Relaxed structures: Au(111) on LaScO3(010) (orthorhombic perovskite structure)

The metal film is strained to fit the substrate, and the learned potential PET-MAD placed it. DFT then relaxed the substrate's upper half and the film's two nearest planes, with the rest of the film rigid.

The substrate's slab alone (24 La, 72 O and 24 Sc atoms), relaxed in r2SCAN+rVV10:
120
Lattice="5.6646 0 0 0 17.3272 0 0 0 36.9115" pbc="T T F"
Sc 2.74 2.979 5.5
Sc 2.74 8.755 5.5
Sc 2.74 14.53 5.5
O 1.393 1.767 5.837
O 1.393 7.543 5.837
O 1.393 13.319 5.837
O 1.782 4.508 5.894
O 1.782 10.283 5.894
O 1.782 16.059 5.894
O 3.546 2.675 7.278
O 3.546 8.45 7.278
O 3.546 14.226 7.278
La 2.696 0.259 7.429
La 0.179 3.242 7.424
La 2.696 6.034 7.429
La 0.179 9.017 7.424
La 2.696 11.81 7.429
La 0.179 14.793 7.424
O 4.959 5.476 7.501
O 4.959 11.252 7.501
O 4.959 17.028 7.501
O 1.191 1.709 8.992
O 1.659 4.567 9.017
O 1.191 7.485 8.992
O 1.659 10.343 9.017
O 1.191 13.261 8.992
O 1.659 16.119 9.017
Sc 5.61 0.015 9.402
Sc 5.61 5.791 9.402
Sc 5.61 11.566 9.402
Sc 2.867 2.889 9.463
Sc 2.867 8.665 9.463
Sc 2.867 14.441 9.463
O 3.99 1.208 9.883
O 4.49 4.072 9.923
O 3.99 6.984 9.883
O 4.49 9.847 9.923
O 3.99 12.759 9.883
O 4.49 15.623 9.923
O 2.289 3.058 11.447
O 2.289 8.834 11.447
O 2.289 14.61 11.447
O 0.55 0.185 11.461
La 5.61 2.636 11.471
La 2.88 5.53 11.47
O 0.55 5.961 11.461
La 5.61 8.411 11.471
La 2.88 11.305 11.47
O 0.55 11.737 11.461
La 5.61 14.187 11.471
La 2.88 17.081 11.47
O 3.99 1.18 13.063
O 4.507 4.068 13.063
O 3.99 6.956 13.063
O 4.507 9.844 13.063
O 3.99 12.732 13.063
O 4.507 15.619 13.063
Sc 0 0 13.481
Sc 2.832 2.888 13.481
Sc 0 5.776 13.481
Sc 2.832 8.664 13.481
Sc 0 11.552 13.481
Sc 2.832 14.439 13.481
O 1.153 1.713 13.89
O 1.678 4.601 13.873
O 1.153 7.489 13.89
O 1.678 10.376 13.873
O 1.153 13.264 13.89
O 1.678 16.152 13.873
La 2.777 0.25 15.483
O 3.38 2.701 15.498
La 0.045 3.132 15.487
O 5.122 5.603 15.512
La 2.777 6.025 15.483
O 3.38 8.477 15.498
La 0.045 8.907 15.487
O 5.122 11.379 15.512
La 2.777 11.801 15.483
O 3.38 14.253 15.498
La 0.045 14.683 15.487
O 5.122 17.155 15.512
O 1.657 4.589 17.029
O 1.657 10.365 17.029
O 1.657 16.141 17.029
O 1.157 1.677 17.072
O 1.157 7.453 17.072
O 1.157 13.229 17.072
Sc 0.034 5.773 17.495
Sc 0.034 11.548 17.495
Sc 0.034 17.324 17.495
Sc 2.776 2.871 17.555
Sc 2.776 8.647 17.555
Sc 2.776 14.423 17.555
O 4.49 4.096 17.941
O 4.49 9.871 17.941
O 4.49 15.647 17.941
O 4.023 1.177 17.966
O 4.024 6.953 17.966
O 4.024 12.729 17.966
La 5.526 2.628 19.528
O 2.125 3.187 19.455
La 3.012 5.421 19.533
La 5.526 8.404 19.528
O 2.125 8.962 19.455
La 3.012 11.197 19.533
La 5.526 14.18 19.528
O 2.125 14.738 19.455
La 3.012 16.972 19.533
O 0.714 0.211 19.678
O 0.714 5.987 19.678
O 0.714 11.763 19.678
O 4.227 1.119 21.12
O 4.613 4.155 21.062
O 4.227 6.895 21.12
O 4.613 9.931 21.062
O 4.227 12.671 21.12
O 4.613 15.706 21.062
Sc 5.573 5.682 21.456
Sc 5.573 11.458 21.456
Sc 5.573 17.234 21.456

The strained film alone (56 Au atoms), relaxed in r2SCAN+rVV10:
56
Lattice="5.6646 0 0 0 17.3272 0 0 0 36.9115" pbc="T T F"
Au 0.726 1.391 23.223
Au 3.558 1.391 23.223
Au 2.344 3.866 23.223
Au 5.177 3.866 23.223
Au 1.131 6.341 23.223
Au 3.963 6.341 23.223
Au 2.749 8.817 23.223
Au 5.581 8.817 23.223
Au 1.535 11.292 23.223
Au 4.367 11.292 23.223
Au 0.321 13.768 23.223
Au 3.154 13.768 23.223
Au 1.94 16.243 23.223
Au 4.772 16.243 23.223
Au 2.166 2.222 25.703
Au 4.998 2.222 25.703
Au 0.952 4.697 25.703
Au 3.784 4.697 25.703
Au 2.571 7.173 25.703
Au 5.403 7.173 25.703
Au 1.357 9.648 25.703
Au 4.189 9.648 25.703
Au 0.143 12.123 25.703
Au 2.975 12.123 25.703
Au 1.761 14.599 25.703
Au 4.594 14.599 25.703
Au 0.548 17.074 25.703
Au 3.38 17.074 25.703
Au 2.025 0.582 28.119
Au 4.857 0.582 28.119
Au 0.811 3.057 28.119
Au 3.643 3.057 28.119
Au 2.429 5.533 28.119
Au 5.261 5.533 28.119
Au 1.215 8.008 28.119
Au 4.048 8.008 28.119
Au 0.002 10.483 28.119
Au 2.834 10.483 28.119
Au 1.62 12.959 28.119
Au 4.452 12.959 28.119
Au 0.406 15.434 28.119
Au 3.238 15.434 28.119
Au 0.676 1.407 30.486
Au 3.508 1.407 30.486
Au 2.294 3.882 30.486
Au 5.127 3.882 30.486
Au 1.08 6.358 30.486
Au 3.913 6.358 30.486
Au 2.699 8.833 30.486
Au 5.531 8.833 30.486
Au 1.485 11.308 30.486
Au 4.317 11.308 30.486
Au 0.271 13.784 30.486
Au 3.104 13.784 30.486
Au 1.89 16.259 30.486
Au 4.722 16.259 30.486
